Relaxed crystal structures

Li2VMo3N6 (P6322), relaxed in r2SCAN:
{"group": "P6_322", "cell": {"a": 4.948, "c": 10.49}, "sites": [["V", "2c", "1/3", "2/3", 0.25], ["Li", "2b", 0, 0, 0.25], ["Li", "2d", "1/3", "2/3", 0.75], ["Mo", "2a", 0, 0, 0], ["Mo", "4f", "1/3", "2/3", -0.0049], ["N", "12i", 0.3315, -0.0132, 0.1232]]}

CoMoN2 (P63/mmc), relaxed in PBEsol:
{"group": "P6_3/mmc", "cell": {"a": 2.834, "c": 10.127}, "sites": [["Co", "2a", 0, 0, 0], ["Mo", "2b", 0, 0, 0.25], ["N", "4f", "1/3", "2/3", 0.1171]]}

LiFe2Mo3N6 (Cmcm), relaxed in PBEsol:
{"group": "Cmcm", "cell": {"a": 8.6, "b": 4.984, "c": 10.33}, "sites": [["Li", "4a", 0, 0, 0], ["Fe", "8e", 0.3455, 0, 0], ["Mo", "4c", 0, 0.3485, 0.25], ["Mo", "8g", 0.1662, 0.8519, 0.25], ["N", "8f", 0, 0.318, 0.6277], ["N", "16h", 0.1697, 0.1831, 0.1259]]}

LiNiMo2N4 (Pbcm), relaxed in PBEsol:
{"group": "Pbcm", "cell": {"a": 5.676, "b": 4.941, "c": 10.322}, "sites": [["Ni", "4c", 0.1257, 0.25, 0], ["Li", "4c", 0.6169, 0.25, 0], ["Mo", "4d", 0.1253, 0.2561, 0.25], ["Mo", "4d", 0.6258, 0.2619, 0.25], ["N", "8e", 0.1199, 0.5906, 0.1259], ["N", "8e", 0.6291, 0.5943, 0.128]]}
